Relaxed point defects in ScHfP2 (I41/amd)

Each is one defect in a periodic cell, named by the atoms that it adds and removes. Nearby atoms may have rearranged, and its site needn't be the most stable one. Unless it was free, the lattice is the bulk crystal's, which may come from another functional.

One interstitial H atom (HHf10P20Sc10), relaxed in r2SCAN+rVV10 with the lattice free:
41
Lattice="-2.6437 -7.8772 5.2662 7.8648 -2.6264 5.2322 2.6101 7.8761 5.2478" pbc="T T T"
Sc -0.049 -2.625 2.632
Hf 2.572 0.038 2.6
H -1.353 -4.147 3.933
Hf -0.143 -5.159 5.145
P 2.558 -5.211 5.222
Sc 2.59 -2.594 5.235
P 5.203 -2.593 5.237
Sc 7.827 -2.609 5.228
P 2.578 0.033 5.221
Hf 5.193 0.036 5.229
Sc 2.59 2.655 5.203
P 2.581 5.278 5.234
P -0.016 -2.545 5.278
P -0.058 -5.215 7.827
P 5.17 -5.173 7.826
P 2.664 2.601 7.77
P 5.2 5.286 7.845
P 2.59 -7.838 7.875
Sc 2.563 -5.219 7.854
Hf -0.04 -2.588 7.883
P 2.574 -2.592 7.868
Hf 5.2 -2.571 7.868
P 7.826 -2.606 7.864
Sc 2.566 0.025 7.865
P 5.195 0.031 7.861
Sc 7.824 0.027 7.883
Hf 5.221 2.646 7.85
P 7.841 2.661 7.853
P 2.583 -5.217 10.487
Sc 5.218 -5.245 10.471
Hf 2.571 -2.601 10.488
P 5.191 -2.596 10.488
Hf 7.814 -2.572 10.486
P 2.561 0.043 10.499
Sc 5.186 0.045 10.492
P 7.819 0.043 10.524
Hf 7.82 2.663 10.471
P 5.106 -7.904 10.579
Sc 5.19 -2.581 13.114
P 7.815 -2.573 13.108
Hf 7.91 0.094 13.205
